Relaxed structures: Pm-3m SrTiO3(110) on F-43m LiZnN(110)

3 cells of SrTiO3(110) on 4 of LiZnN(110), with [1-11] along [1-10]; the film is strained by +1.7% and +1.7% in the plane and −0.9% along its normal. The learned potential PET-MAD placed the film on the substrate, for up to three pairs of terminations. DFT then relaxed up to 6 Å on each side of the interface, with the rest of the substrate held and the rest of the film rigid, and the same atoms of each slab alone.

The interface (52 Li, 52 N, 63 O, 21 Sr, 21 Ti and 52 Zn atoms), relaxed in r2SCAN+rVV10:
261
Lattice="6.8727 0 0 0 9.7195 0 0 0 56" pbc="T T F"
Li 3.433 0.002 7.536
Li 6.87 0.002 7.536
Li 3.433 4.862 7.536
Li 6.87 4.862 7.536
N 1.721 3.62 7.894
N 5.157 3.62 7.894
N 1.721 8.48 7.894
N 5.157 8.48 7.894
Zn 0 2.649 8.051
Zn 3.437 2.649 8.051
Zn 0 7.509 8.051
Zn 3.437 7.509 8.051
N 0 1.208 9.517
N 3.437 1.208 9.517
Zn 1.717 4.84 9.492
Zn 5.153 4.84 9.492
N 0 6.067 9.517
N 3.437 6.067 9.517
Zn 1.717 9.7 9.492
Zn 5.153 9.7 9.492
Li 1.719 2.38 9.63
Li 5.155 2.38 9.63
Li 1.719 7.239 9.63
Li 5.155 7.239 9.63
Li 0 0.005 11.249
Li 3.436 0.005 11.249
Li 0 4.864 11.249
Li 3.436 4.864 11.249
Zn 0.001 2.446 11.289
Zn 3.437 2.446 11.289
N 1.719 3.646 11.279
N 5.155 3.646 11.279
Zn 0.001 7.306 11.289
Zn 3.437 7.306 11.289
N 1.719 8.505 11.279
N 5.155 8.505 11.279
Zn 1.718 0 12.975
Zn 5.154 0 12.975
N 0 1.215 12.975
N 3.436 1.215 12.975
Li 1.718 2.43 12.975
Li 5.154 2.43 12.975
Zn 1.718 4.86 12.975
Zn 5.154 4.86 12.975
N 0 6.075 12.975
N 3.436 6.075 12.975
Li 1.718 7.29 12.975
Li 5.154 7.29 12.975
Li 0 0 14.694
Li 3.436 0 14.694
Zn 0 2.43 14.694
Zn 3.436 2.43 14.694
N 1.718 3.645 14.694
N 5.154 3.645 14.694
Li 0 4.86 14.694
Li 3.436 4.86 14.694
Zn 0 7.29 14.694
Zn 3.436 7.29 14.694
N 1.718 8.505 14.694
N 5.154 8.505 14.694
Zn 1.718 0 16.412
Zn 5.154 0 16.412
N 0 1.215 16.412
N 3.436 1.215 16.412
Li 1.718 2.43 16.412
Li 5.154 2.43 16.412
Zn 1.718 4.86 16.412
Zn 5.154 4.86 16.412
N 0 6.075 16.412
N 3.436 6.075 16.412
Li 1.718 7.29 16.412
Li 5.154 7.29 16.412
Li 0 0 18.13
Li 3.436 0 18.13
Zn 0 2.43 18.13
Zn 3.436 2.43 18.13
N 1.718 3.645 18.13
N 5.154 3.645 18.13
Li 0 4.86 18.13
Li 3.436 4.86 18.13
Zn 0 7.29 18.13
Zn 3.436 7.29 18.13
N 1.718 8.505 18.13
N 5.154 8.505 18.13
Zn 1.718 0 19.848
Zn 5.154 0 19.848
N 0 1.215 19.848
N 3.436 1.215 19.848
Li 1.718 2.43 19.848
Li 5.154 2.43 19.848
Zn 1.718 4.86 19.848
Zn 5.154 4.86 19.848
N 0 6.075 19.848
N 3.436 6.075 19.848
Li 1.718 7.29 19.848
Li 5.154 7.29 19.848
Li 0 0 21.566
Li 3.436 0 21.566
Zn 0 2.43 21.566
Zn 3.436 2.43 21.566
N 1.718 3.645 21.566
N 5.154 3.645 21.566
Li 0 4.86 21.566
Li 3.436 4.86 21.566
Zn 0 7.29 21.566
Zn 3.436 7.29 21.566
N 1.718 8.505 21.566
N 5.154 8.505 21.566
Zn 1.718 0 23.285
Zn 5.154 0 23.285
N 0 1.215 23.285
N 3.436 1.215 23.285
Li 1.718 2.43 23.285
Li 5.154 2.43 23.285
Zn 1.718 4.86 23.285
Zn 5.154 4.86 23.285
N 0 6.075 23.285
N 3.436 6.075 23.285
Li 1.718 7.29 23.285
Li 5.154 7.29 23.285
N 5.164 3.635 24.942
Li 0.018 0.012 25.028
Li 3.391 0.025 25.015
Zn 0.029 2.436 24.993
Zn 3.431 2.448 24.995
Li 0.073 4.879 24.998
Li 3.412 4.878 25.022
Zn 3.414 7.313 24.983
Zn 6.859 7.308 24.959
N 1.71 8.509 25.005
N 5.141 8.5 24.975
N 1.729 3.661 25.055
Li 5.182 2.414 26.631
Zn 5.239 4.823 26.618
Zn 5.108 0.014 26.695
N 0.012 1.203 26.702
N 3.416 1.255 26.743
Li 1.757 2.405 26.737
N 0.018 6.081 26.703
N 3.427 6.078 26.742
Li 1.6 7.274 26.65
Li 5.156 7.254 26.652
Zn 1.701 0.009 26.825
Zn 1.75 4.879 26.851
Zn 3.341 7.599 28.113
N 5.263 3.638 28.232
Zn 6.853 2.492 28.333
Zn 6.757 7.483 28.348
N 5.031 8.56 28.331
Zn 3.611 2.566 28.4
Li 3.879 5.018 28.497
Li 6.738 4.989 28.522
N 1.641 8.518 28.514
Li 6.674 0.052 28.557
Li 3.53 0.162 28.621
N 1.713 3.538 28.696
O 6.167 6.237 29.779
O 6.474 1.303 29.914
O 3.7 1.4 30.133
O 3.633 4.849 30.236
Ti 2.2 3.874 30.57
Sr 1.597 0.334 31.03
Ti 5.179 0.535 30.973
Sr 5.722 3.795 30.989
O 1.161 5.199 31.203
Ti 0.176 6.903 31.216
Sr 3.895 7.028 31.169
O 6.186 8.634 31.226
O 1.454 2.661 32.093
O 1.662 7.675 32.209
O 3.772 9.345 32.3
O 5.76 1.511 32.422
O 5.972 6.255 32.498
O 3.834 4.327 32.676
Ti 0.343 2.195 33.65
O 1.414 0.391 33.659
Ti 2.614 8.605 33.715
Sr 3.711 2.059 33.786
O 6.259 3.794 33.769
Sr 1.499 5.345 33.789
Ti 4.823 5.3 33.83
O 3.754 6.911 33.816
Sr 6.024 8.622 33.858
O 1.581 2.889 35.006
O 6.088 1.299 35.106
O 1.472 7.762 35.066
O 3.766 9.402 35.08
O 6.095 6.16 35.179
O 3.856 4.535 35.265
Sr 1.488 0.472 36.487
Ti 4.925 0.472 36.487
O 3.779 2.092 36.487
Ti 2.634 3.712 36.487
Sr 6.07 3.712 36.487
O 1.488 5.332 36.487
Ti 0.343 6.952 36.487
Sr 3.779 6.952 36.487
O 6.07 8.572 36.487
O 6.07 1.282 37.854
O 1.488 2.902 37.854
O 3.779 4.522 37.854
O 6.07 6.142 37.854
O 1.488 7.762 37.854
O 3.779 9.382 37.854
O 1.488 0.472 39.222
Ti 0.343 2.092 39.222
Sr 3.779 2.092 39.222
O 6.07 3.712 39.222
Sr 1.488 5.332 39.222
Ti 4.925 5.332 39.222
O 3.779 6.952 39.222
Ti 2.634 8.572 39.222
Sr 6.07 8.572 39.222
O 6.07 1.282 40.589
O 1.488 2.902 40.589
O 3.779 4.522 40.589
O 6.07 6.142 40.589
O 1.488 7.762 40.589
O 3.779 9.382 40.589
Sr 1.488 0.472 41.956
Ti 4.925 0.472 41.956
O 3.779 2.092 41.956
Ti 2.634 3.712 41.956
Sr 6.07 3.712 41.956
O 1.488 5.332 41.956
Ti 0.343 6.952 41.956
Sr 3.779 6.952 41.956
O 6.07 8.572 41.956
O 6.07 1.282 43.324
O 1.488 2.902 43.324
O 3.779 4.522 43.324
O 6.07 6.142 43.324
O 1.488 7.762 43.324
O 3.779 9.382 43.324
O 1.476 0.464 44.688
Ti 0.398 2.122 44.7
Sr 3.813 2.109 44.659
O 6.058 3.704 44.688
Sr 1.522 5.349 44.659
Ti 4.98 5.362 44.7
O 3.767 6.944 44.688
Ti 2.689 8.602 44.7
Sr 6.104 8.589 44.659
O 5.909 1.165 45.891
O 3.618 4.405 45.891
O 1.327 7.645 45.891
O 1.298 2.769 46.204
O 5.88 6.009 46.204
O 3.589 9.249 46.204
Sr 1.548 0.509 47.412
Ti 5.154 0.62 47.431
Sr 6.13 3.749 47.412
Ti 2.864 3.859 47.431
Sr 3.839 6.988 47.412
Ti 0.573 7.099 47.431
O 3.654 2.006 47.509
O 1.363 5.246 47.509
O 5.945 8.486 47.509
O 6.284 1.433 48.471
O 3.993 4.673 48.471
O 1.702 7.912 48.471

The strained slab of Pm-3m SrTiO3(110) alone (63 O, 21 Sr and 21 Ti atoms), relaxed in r2SCAN+rVV10:
105
Lattice="6.8727 0 0 0 9.7195 0 0 0 32" pbc="T T F"
O 6.224 1.401 6.771
O 3.933 4.641 6.771
O 1.642 7.88 6.771
Sr 1.489 0.487 7.79
Ti 5.093 0.603 7.824
O 3.625 1.989 7.757
Sr 6.07 3.727 7.79
Ti 2.801 3.843 7.824
O 1.334 5.228 7.757
Sr 3.78 6.967 7.79
Ti 0.511 7.083 7.824
O 5.916 8.469 7.757
O 1.247 2.734 8.97
O 5.829 5.974 8.97
O 3.538 9.214 8.97
O 5.862 1.139 9.367
O 3.57 4.38 9.367
O 1.28 7.619 9.367
O 1.456 0.438 10.518
Ti 0.349 2.16 10.507
O 6.037 3.678 10.518
Ti 4.931 5.4 10.507
O 3.747 6.918 10.518
Ti 2.64 8.639 10.507
Sr 3.78 2.116 10.568
Sr 1.489 5.355 10.568
Sr 6.072 8.595 10.569
O 1.518 2.926 11.81
O 6.099 6.166 11.81
O 3.809 9.405 11.81
O 6.095 1.299 11.959
O 3.804 4.539 11.959
O 1.513 7.779 11.959
Sr 1.496 0.486 13.254
Ti 4.933 0.486 13.254
O 3.787 2.106 13.254
Ti 2.642 3.726 13.254
Sr 6.078 3.726 13.254
O 1.496 5.346 13.254
Ti 0.351 6.966 13.254
Sr 3.787 6.966 13.254
O 6.078 8.586 13.254
O 6.078 1.296 14.622
O 1.496 2.916 14.622
O 3.787 4.536 14.622
O 6.078 6.156 14.622
O 1.496 7.776 14.622
O 3.787 9.396 14.622
O 1.496 0.486 15.989
Ti 0.351 2.106 15.989
Sr 3.787 2.106 15.989
O 6.078 3.726 15.989
Sr 1.496 5.346 15.989
Ti 4.933 5.346 15.989
O 3.787 6.966 15.989
Ti 2.642 8.586 15.989
Sr 6.078 8.586 15.989
O 6.078 1.296 17.356
O 1.496 2.916 17.356
O 3.787 4.536 17.356
O 6.078 6.156 17.356
O 1.496 7.776 17.356
O 3.787 9.396 17.356
Sr 1.496 0.486 18.724
Ti 4.933 0.486 18.724
O 3.787 2.106 18.724
Ti 2.642 3.726 18.724
Sr 6.078 3.726 18.724
O 1.496 5.346 18.724
Ti 0.351 6.966 18.724
Sr 3.787 6.966 18.724
O 6.078 8.586 18.724
O 6.078 1.296 20.091
O 1.496 2.916 20.091
O 3.787 4.536 20.091
O 6.078 6.156 20.091
O 1.496 7.776 20.091
O 3.787 9.396 20.091
Sr 3.821 2.123 21.426
Sr 1.53 5.363 21.426
Sr 6.112 8.603 21.426
O 1.484 0.478 21.456
Ti 0.406 2.136 21.467
O 6.066 3.718 21.456
Ti 4.988 5.376 21.467
O 3.775 6.958 21.456
Ti 2.697 8.616 21.467
O 5.917 1.179 22.658
O 3.626 4.419 22.658
O 1.335 7.659 22.658
O 1.306 2.783 22.971
O 5.888 6.023 22.971
O 3.597 9.263 22.971
Sr 1.556 0.523 24.179
Ti 5.162 0.634 24.198
Sr 6.138 3.763 24.179
Ti 2.872 3.874 24.198
Sr 3.847 7.003 24.179
Ti 0.581 7.113 24.198
O 3.662 2.02 24.276
O 1.371 5.26 24.276
O 5.953 8.5 24.276
O 6.292 1.447 25.239
O 4.001 4.687 25.239
O 1.71 7.927 25.239
